Relaxed structures: R3m InGaZnO4(11-20) on P42/mnm MgSb2O6(101)

2 cells of InGaZnO4(11-20) on 2 of MgSb2O6(101), with [2-201] along [010]; the film is strained by −0.9% and −1.2% in the plane and +1.2% along its normal. The learned potential PET-MAD placed the film on the substrate, for up to three pairs of terminations. DFT then relaxed up to 6 Å on each side of the interface, with the rest of the substrate held and the rest of the film rigid, and the same atoms of each slab alone.

The interface (22 Ga, 22 In, 20 Mg, 208 O, 40 Sb and 22 Zn atoms), relaxed in r2SCAN+rVV10:
334
Lattice="-9.3006 0 0 -4.6503 -10.3565 0 0 0 53.76" pbc="T T F"
O -9.856 -10.164 7.358
O -5.206 -10.164 7.358
O -8.121 -6.665 7.531
O -3.471 -6.665 7.531
Mg -9.171 -8.305 7.776
Mg -4.521 -8.305 7.776
O -10.155 -2.504 8.732
O -5.505 -2.504 8.732
O -10.653 -7.688 8.942
O -6.002 -7.688 8.942
Sb -9.393 -0.708 8.934
Sb -4.743 -0.708 8.934
Sb -11.799 -5.965 8.986
Sb -7.149 -5.965 8.986
O -7.892 -4.189 9.01
O -3.241 -4.189 9.01
O -12.848 -9.43 9.103
O -8.198 -9.43 9.103
O -10.216 -5.274 9.996
O -5.566 -5.274 9.996
Sb -9.295 -3.501 10.215
Sb -4.645 -3.501 10.215
O -8.35 -1.715 10.319
O -3.7 -1.715 10.319
O -5.976 -0.062 10.284
O -1.326 -0.062 10.284
Sb -11.582 -8.7 10.388
Sb -6.932 -8.7 10.388
O -7.891 -6.958 10.5
O -3.241 -6.958 10.5
O -10.221 -8.062 11.644
O -5.57 -8.062 11.644
O -6.04 -2.936 11.568
O -1.389 -2.936 11.568
Mg -9.319 -6.231 11.713
Mg -4.669 -6.231 11.713
Mg -6.981 -1.113 11.71
Mg -2.33 -1.113 11.71
O -12.539 -9.626 11.848
O -7.889 -9.626 11.848
O -8.385 -4.416 11.767
O -3.735 -4.416 11.767
O -10.747 -5.613 12.984
O -6.097 -5.613 12.984
O -5.542 -0.443 13.003
O -0.891 -0.443 13.003
Sb -9.301 -9.013 13.093
Sb -4.65 -9.013 13.093
Sb -6.975 -3.835 13.093
Sb -2.325 -3.835 13.093
O -8.38 -7.267 13.246
O -3.729 -7.267 13.246
O -7.896 -2.089 13.246
O -3.246 -2.089 13.246
O -10.705 -8.351 14.332
O -6.055 -8.351 14.332
O -10.221 -3.173 14.332
O -5.571 -3.173 14.332
Sb -11.626 -6.606 14.485
Sb -6.975 -6.606 14.485
Sb -9.301 -1.427 14.485
Sb -4.65 -1.427 14.485
O -13.063 -10 14.582
O -8.412 -10 14.582
O -7.864 -4.821 14.582
O -3.213 -4.821 14.582
O -10.221 -6.006 15.755
O -5.571 -6.006 15.755
O -6.055 -0.828 15.755
O -1.404 -0.828 15.755
Mg -11.626 -9.354 15.866
Mg -6.975 -9.354 15.866
Mg -9.301 -4.176 15.866
Mg -4.65 -4.176 15.866
O -12.547 -7.524 15.977
O -7.896 -7.524 15.977
O -8.38 -2.346 15.977
O -3.729 -2.346 15.977
O -10.189 -8.709 17.15
O -5.539 -8.709 17.15
Sb -9.301 -6.925 17.248
Sb -4.65 -6.925 17.248
O -10.737 -3.531 17.15
O -6.087 -3.531 17.15
Sb -6.975 -1.747 17.248
Sb -2.325 -1.747 17.248
O -8.38 -5.179 17.401
O -3.729 -5.179 17.401
O -7.896 -0.001 17.401
O -3.246 -0.001 17.401
O -10.705 -6.263 18.487
O -6.055 -6.263 18.487
O -5.571 -1.085 18.487
O -0.921 -1.085 18.487
Sb -9.301 -9.696 18.64
Sb -4.65 -9.696 18.64
Sb -6.975 -4.517 18.64
Sb -2.325 -4.517 18.64
O -8.412 -7.912 18.738
O -3.762 -7.912 18.738
O -7.864 -2.733 18.738
O -3.213 -2.733 18.738
O -10.705 -9.096 19.91
O -6.055 -9.096 19.91
O -10.221 -3.918 19.91
O -5.571 -3.918 19.91
Mg -11.626 -7.266 20.021
Mg -6.975 -7.266 20.021
Mg -9.301 -2.088 20.021
Mg -4.65 -2.088 20.021
O -7.896 -5.436 20.132
O -3.246 -5.436 20.132
O -8.38 -0.258 20.132
O -3.729 -0.258 20.132
O -10.189 -6.621 21.305
O -5.539 -6.621 21.305
O -6.087 -1.443 21.305
O -1.437 -1.443 21.305
Sb -11.626 -10.015 21.403
Sb -6.975 -10.015 21.403
Sb -9.301 -4.837 21.403
Sb -4.65 -4.837 21.403
O -12.547 -8.269 21.556
O -7.896 -8.269 21.556
O -8.38 -3.091 21.556
O -3.729 -3.091 21.556
O -5.539 -9.354 22.615
O -10.758 -4.179 22.583
O -10.24 -9.353 22.665
O -6.027 -4.178 22.657
Sb -9.308 -7.607 22.816
Sb -4.647 -7.612 22.8
Sb -6.952 -2.437 22.776
Sb -2.342 -2.429 22.796
O -8.423 -5.814 22.907
O -3.779 -5.831 22.894
O -7.832 -0.655 22.875
O -3.223 -0.64 22.913
O -6.066 -6.985 24.032
O -0.887 -1.795 23.973
Mg -13.839 -10.341 24.126
O -10.698 -7.029 24.133
Mg -2.392 -5.206 24.139
O -5.588 -1.858 24.101
Mg -9.373 -10.351 24.236
Mg -6.95 -5.17 24.192
O -12.995 -8.494 24.322
O -8.366 -8.509 24.294
O -7.854 -3.346 24.255
O -3.29 -3.347 24.318
O -10.163 -4.457 25.14
O -5.986 -9.662 25.29
Sb -9.258 -2.682 25.46
O -10.769 -9.774 25.641
Sb -6.936 -7.872 25.564
Sb -4.719 -2.811 25.611
Sb -11.618 -7.972 25.685
O -5.616 -4.584 25.678
O -8.316 -0.984 25.678
O -7.88 -6.145 25.777
O -3.844 -1.03 25.798
O -3.169 -6.162 25.857
Sb -9.544 -5.513 26.609
O -1.465 -2.113 26.572
Sb -2.248 -0.31 26.625
O -5.468 -7.358 26.735
O -10.133 -7.304 26.8
O -7.799 -8.951 26.93
O -8.494 -3.808 26.892
O -6.137 -2.158 26.897
Sb -4.593 -5.658 27.178
O -3.911 -3.682 27.215
Sb -7.034 -0.36 27.223
O -12.385 -8.821 27.328
O -10.72 -4.725 27.851
Mg -6.886 -3.747 27.857
Mg -2.434 -2.764 28.276
O -8.543 -0.932 28.252
O -6.249 -5.493 28.377
O -2.203 -0.609 28.453
O -3.696 -5.991 28.85
O -5.873 -0.287 28.858
Zn -12.55 -7.945 29.359
Ga -6.42 -7.064 29.485
In -8.391 -10.057 29.556
O -8.013 -7.943 29.613
O -5.182 -8.384 29.69
O -7.427 -3.167 29.688
Ga -8.888 -1.992 29.65
O -3.803 -2.008 29.731
In -10.867 -5.226 29.807
O -10.428 -2.936 29.757
O -10.828 -7.249 29.883
Zn -5.638 -2.215 29.895
O -9.074 -5.243 31.145
Ga -5.069 -9.559 31.17
In -9.301 -7.478 31.239
O -6.373 -6.103 31.185
Ga -7.338 -4.406 31.226
O -8.781 -0.984 31.217
O -2.135 -0.069 31.199
O -12.578 -8.848 31.307
In -2.423 -2.249 31.315
Zn -11.311 -10.22 31.392
O -9.48 -9.678 31.359
Zn -4.435 -5.14 31.37
O -2.634 -4.468 31.436
O -5.58 -3.579 31.375
In -8.028 -9.967 32.936
O -5.428 -8.814 32.941
Zn -12.38 -7.751 32.917
O -7.925 -7.787 32.892
Ga -6.155 -7.061 32.913
In -10.381 -4.818 32.945
O -7.761 -3.626 32.939
O -10.273 -2.643 32.904
Ga -8.512 -1.867 32.916
O -6.733 -1.071 32.933
O -10.592 -6.967 32.964
O -4.394 -6.279 32.968
Zn -5.424 -2.528 33.019
O -3.648 -1.768 33.003
Zn -11.246 -10.345 34.605
O -9.441 -9.581 34.605
Ga -4.987 -9.641 34.608
O -12.51 -8.826 34.605
In -9.262 -7.424 34.605
O -6.515 -6.195 34.608
O -9.079 -5.247 34.605
Zn -4.27 -5.167 34.605
Ga -7.313 -4.463 34.608
O -2.465 -4.403 34.605
O -5.535 -3.648 34.605
In -2.287 -2.246 34.605
O -8.84 -1.016 34.608
O -2.103 -0.069 34.605
In -8.1 -10.013 36.279
O -5.352 -8.784 36.282
Zn -12.408 -7.756 36.28
O -7.916 -7.836 36.28
Ga -6.15 -7.052 36.282
O -10.603 -6.992 36.279
O -4.372 -6.237 36.28
In -10.425 -4.835 36.279
O -7.677 -3.606 36.282
O -10.241 -2.658 36.28
Zn -5.433 -2.578 36.28
Ga -8.475 -1.873 36.282
O -3.628 -1.814 36.279
O -6.697 -1.058 36.28
Zn -11.246 -10.345 37.954
O -9.441 -9.581 37.953
Ga -4.987 -9.641 37.956
O -12.51 -8.826 37.954
In -9.262 -7.424 37.954
O -6.515 -6.195 37.957
O -9.079 -5.247 37.954
Zn -4.27 -5.167 37.954
Ga -7.313 -4.463 37.956
O -2.465 -4.403 37.953
O -5.535 -3.648 37.954
In -2.287 -2.246 37.954
O -8.84 -1.016 37.957
O -2.103 -0.069 37.954
In -8.1 -10.013 39.628
O -5.352 -8.784 39.631
Zn -12.408 -7.756 39.629
O -7.916 -7.836 39.629
Ga -6.15 -7.052 39.631
O -10.603 -6.992 39.628
O -4.372 -6.237 39.629
In -10.425 -4.835 39.628
O -7.677 -3.606 39.631
O -10.241 -2.658 39.629
Zn -5.433 -2.578 39.629
Ga -8.475 -1.873 39.631
O -3.628 -1.814 39.628
O -6.697 -1.058 39.629
Zn -11.246 -10.345 41.303
O -9.441 -9.581 41.302
Ga -4.987 -9.641 41.305
O -12.51 -8.826 41.303
In -9.262 -7.424 41.302
O -6.515 -6.195 41.306
O -9.079 -5.247 41.303
Zn -4.27 -5.167 41.303
Ga -7.313 -4.463 41.305
O -2.465 -4.403 41.302
O -5.535 -3.648 41.303
In -2.287 -2.246 41.302
O -8.84 -1.016 41.306
O -2.103 -0.069 41.303
Ga -6.146 -7.059 42.948
Ga -8.471 -1.881 42.948
In -8.173 -10.036 42.951
O -5.256 -8.739 42.97
O -7.91 -7.874 42.985
Zn -12.435 -7.758 42.963
O -10.627 -7.025 42.976
O -4.347 -6.177 43.012
In -10.498 -4.858 42.951
O -7.581 -3.56 42.97
O -10.236 -2.696 42.985
Zn -5.459 -2.58 42.963
O -3.651 -1.847 42.976
O -6.672 -0.998 43.012
O -9.02 -5.303 44.411
O -2.045 -0.124 44.411
Ga -4.946 -9.659 44.642
O -6.485 -6.194 44.582
Ga -7.271 -4.481 44.642
O -8.81 -1.016 44.582
Zn -11.273 -10.32 44.747
O -9.441 -9.531 44.726
In -9.269 -7.394 44.719
Zn -4.297 -5.142 44.747
O -2.466 -4.353 44.726
In -2.293 -2.216 44.719
O -12.501 -8.752 44.758
O -5.526 -3.574 44.758
Zn -12.307 -7.325 46.059
Zn -5.331 -2.147 46.059
In -7.749 -9.826 46.161
Ga -6.111 -7.237 46.152
In -10.074 -4.648 46.161
Ga -8.436 -2.058 46.152
O -5.605 -9.038 46.269
O -10.582 -6.65 46.312
O -7.93 -3.859 46.269
O -3.607 -1.472 46.312
O -7.886 -7.745 46.42
O -4.554 -6.298 46.409
O -10.211 -2.567 46.42
O -6.879 -1.12 46.409

The strained slab of R3m InGaZnO4(11-20) alone (22 Ga, 22 In, 88 O and 22 Zn atoms), relaxed in r2SCAN+rVV10:
154
Lattice="-9.3006 0 0 -4.6503 -10.3565 0 0 0 30.24" pbc="T T F"
O -7.877 -7.747 6.663
O -4.544 -6.305 6.674
O -10.202 -2.569 6.663
O -6.869 -1.127 6.674
O -5.593 -9.031 6.817
O -10.573 -6.654 6.764
O -7.918 -3.853 6.817
O -3.597 -1.475 6.764
In -7.739 -9.832 6.919
Ga -6.104 -7.239 6.928
In -10.065 -4.654 6.919
Ga -8.429 -2.06 6.928
Zn -12.296 -7.336 7.018
Zn -5.32 -2.158 7.018
Zn -11.253 -10.323 8.331
O -9.426 -9.539 8.345
O -12.489 -8.761 8.323
Zn -4.278 -5.144 8.331
O -2.45 -4.36 8.345
O -5.514 -3.583 8.323
Ga -4.937 -9.663 8.438
In -9.26 -7.4 8.361
Ga -7.262 -4.485 8.438
In -2.284 -2.222 8.361
O -6.478 -6.198 8.497
O -8.803 -1.019 8.498
O -9.015 -5.303 8.662
O -2.039 -0.125 8.662
In -8.166 -10.042 10.125
O -5.244 -8.744 10.109
O -7.9 -7.878 10.09
Zn -12.418 -7.761 10.112
Ga -6.136 -7.065 10.13
O -10.613 -7.03 10.098
O -4.34 -6.186 10.064
In -10.491 -4.864 10.125
O -7.57 -3.565 10.109
O -10.225 -2.699 10.09
Zn -5.443 -2.583 10.112
Ga -8.461 -1.886 10.13
O -3.638 -1.852 10.098
O -6.665 -1.008 10.064
Zn -11.236 -10.35 11.772
O -9.431 -9.586 11.771
Ga -4.977 -9.646 11.774
O -12.5 -8.831 11.772
In -9.252 -7.429 11.772
O -6.505 -6.2 11.775
O -9.069 -5.253 11.772
Zn -4.26 -5.172 11.772
Ga -7.303 -4.468 11.774
O -2.455 -4.408 11.771
O -5.525 -3.653 11.772
In -2.277 -2.251 11.772
O -8.83 -1.022 11.775
O -2.093 -0.074 11.772
In -8.09 -10.018 13.446
O -5.342 -8.789 13.449
Zn -12.398 -7.761 13.447
O -7.906 -7.842 13.447
Ga -6.14 -7.057 13.449
O -10.593 -6.997 13.446
O -4.362 -6.242 13.447
In -10.415 -4.84 13.446
O -7.667 -3.611 13.449
O -10.231 -2.663 13.447
Zn -5.423 -2.583 13.447
Ga -8.465 -1.879 13.449
O -3.618 -1.819 13.446
O -6.687 -1.064 13.447
Zn -11.236 -10.35 15.121
O -9.431 -9.586 15.12
Ga -4.977 -9.646 15.123
O -12.5 -8.831 15.121
In -9.252 -7.429 15.12
O -6.505 -6.2 15.124
O -9.069 -5.253 15.121
Zn -4.26 -5.172 15.121
Ga -7.303 -4.468 15.123
O -2.455 -4.408 15.12
O -5.525 -3.653 15.121
In -2.277 -2.251 15.12
O -8.83 -1.022 15.124
O -2.093 -0.074 15.121
In -8.09 -10.018 16.795
O -5.342 -8.789 16.798
Zn -12.398 -7.761 16.796
O -7.906 -7.842 16.795
Ga -6.14 -7.057 16.798
O -10.593 -6.997 16.795
O -4.362 -6.242 16.796
In -10.415 -4.84 16.795
O -7.667 -3.611 16.798
O -10.231 -2.663 16.795
Zn -5.423 -2.583 16.796
Ga -8.465 -1.879 16.798
O -3.618 -1.819 16.795
O -6.687 -1.064 16.796
Zn -11.236 -10.35 18.47
O -9.431 -9.586 18.469
Ga -4.977 -9.646 18.472
O -12.5 -8.831 18.47
In -9.252 -7.429 18.469
O -6.505 -6.2 18.472
O -9.069 -5.253 18.47
Zn -4.26 -5.172 18.47
Ga -7.303 -4.468 18.472
O -2.455 -4.408 18.469
O -5.525 -3.653 18.47
In -2.277 -2.251 18.469
O -8.83 -1.022 18.472
O -2.093 -0.074 18.47
In -8.163 -10.041 20.118
O -5.246 -8.744 20.137
Zn -12.425 -7.763 20.13
Ga -6.136 -7.064 20.115
O -10.617 -7.03 20.142
In -10.488 -4.863 20.118
O -7.571 -3.565 20.137
Zn -5.449 -2.585 20.13
Ga -8.461 -1.886 20.115
O -3.641 -1.852 20.142
O -7.901 -7.879 20.152
O -4.337 -6.182 20.179
O -10.226 -2.701 20.152
O -6.662 -1.004 20.179
O -9.01 -5.308 21.578
O -2.035 -0.13 21.578
O -6.475 -6.199 21.749
O -8.8 -1.021 21.749
Ga -4.936 -9.665 21.809
Ga -7.261 -4.486 21.809
Zn -11.263 -10.325 21.913
O -9.432 -9.536 21.893
O -12.491 -8.757 21.925
In -9.259 -7.399 21.886
Zn -4.287 -5.147 21.913
O -2.456 -4.358 21.893
O -5.516 -3.579 21.925
In -2.283 -2.221 21.886
Zn -12.297 -7.33 23.226
Zn -5.321 -2.152 23.226
In -7.739 -9.831 23.328
Ga -6.101 -7.242 23.319
In -10.064 -4.653 23.328
Ga -8.426 -2.064 23.319
O -5.595 -9.043 23.436
O -7.92 -3.865 23.436
O -10.572 -6.655 23.479
O -3.597 -1.477 23.479
O -7.876 -7.75 23.587
O -4.544 -6.304 23.576
O -10.201 -2.572 23.587
O -6.869 -1.125 23.576
